Relaxed surfaces of BaCa4Te5 (R-3m)

Miller indices refer to the conventional cell with roughly a = 4.6 Å, c = 56.2 Å. A slab's termination, or an adsorbate's site, needn't be the most stable one. Unless it was free, the lattice is the bulk crystal's, which may come from another functional.

A (1 0 -1 10) slab (4 Ba, 16 Ca and 20 Te atoms), relaxed in r2SCAN+rVV10 with the first 20 atoms held:
40
Lattice="4.5778 0 0 0 22.9473 0 0 0 25.8815" pbc="T T F"
Te 2.289 11.798 11.141
Ca 0 14.017 11.194
Te 2.289 16.252 11.236
Ba 0 9.249 11.32
Ca 0 18.488 11.278
Te 2.289 20.723 11.32
Ca 0 0.01 11.362
Te 2.289 2.246 11.404
Ca 0 4.481 11.446
Te 2.289 6.7 11.499
Te 0 14.081 14.382
Ca 2.289 16.3 14.435
Te 0 18.535 14.478
Ca 2.289 20.771 14.519
Te 0 0.058 14.561
Ca 2.289 2.293 14.604
Te 0 4.529 14.645
Ba 2.289 11.532 14.561
Ca 2.289 6.764 14.687
Te 0 8.983 14.74
Te 0 9.493 7.836
Ba 2.289 6.891 8.017
Te 0 14 7.963
Te 0 18.481 8.049
Ca 2.289 11.739 8.066
Te 0 22.925 8.132
Te 0 4.362 8.166
Ca 2.289 16.24 8.162
Ca 2.289 20.704 8.248
Ca 2.289 2.183 8.327
Ca 0 0.077 17.634
Ca 0 18.598 17.555
Ca 0 4.541 17.72
Te 2.289 16.419 17.716
Te 2.289 20.803 17.749
Te 2.289 2.3 17.833
Ca 0 9.042 17.815
Te 2.289 6.781 17.919
Ba 0 13.89 17.864
Te 2.289 11.288 18.045

A (10-17) slab (6 Ba, 24 Ca and 30 Te atoms), relaxed in r2SCAN+rVV10:
60
Lattice="9.1555 0 0 -2.2889 20.9168 0 0 0 26.4671" pbc="T T F"
Te 2.291 4.633 7.898
Ca 0.266 6.744 8.518
Ca 4.31 6.746 8.542
Te 6.868 8.651 8.554
Te 2.283 9 8.68
Ca 4.626 11.009 9.079
Ca -0.049 10.99 9.207
Te 2.286 13.138 9.204
Te 6.87 13.14 9.199
Ba 0.009 15.687 9.444
Ba 4.569 15.688 9.44
Te 2.284 18.234 9.855
Te 6.871 18.228 9.852
Ca 4.582 20.327 10.594
Ca -0.004 20.355 10.578
Te 4.608 1.595 10.83
Te -0.031 1.603 10.851
Ca 2.296 3.792 10.883
Ca 6.856 3.696 11.34
Te -0.041 6.022 11.501
Te 4.617 6.027 11.516
Ca 2.273 8.294 11.834
Ca 6.876 8.263 11.769
Te 4.59 10.489 12.097
Te -0.014 10.467 12.256
Ca 2.275 12.715 12.434
Ca 6.88 12.72 12.461
Te 0 14.904 12.772
Te 4.578 14.902 12.753
Ba 2.291 17.411 13.235
Ba 6.864 17.41 13.232
Te 0 19.917 13.695
Te 4.578 19.919 13.714
Ca 0.014 1.189 14.033
Ca 4.564 1.184 14.006
Te 2.303 3.437 14.211
Te 6.854 3.415 14.37
Ca 0.016 5.61 14.633
Ca 4.568 5.64 14.698
Te 2.33 7.882 14.966
Te 6.828 7.877 14.951
Ca 4.589 10.207 15.127
Ca -0.007 10.112 15.584
Te 2.319 12.301 15.616
Te 6.837 12.309 15.637
Ca 0.004 14.465 15.889
Ca 4.574 14.493 15.873
Te 2.284 16.593 16.616
Te 6.871 16.586 16.612
Ba -0.009 19.134 17.023
Ba 4.586 19.132 17.027
Te 0.003 0.766 17.263
Te 4.574 0.763 17.268
Ca 2.338 2.914 17.26
Ca 6.818 2.895 17.388
Te 0.006 4.904 17.787
Te 4.576 5.253 17.913
Ca 2.023 7.16 17.949
Ca 7.134 7.158 17.925
Te -0.002 9.271 18.569
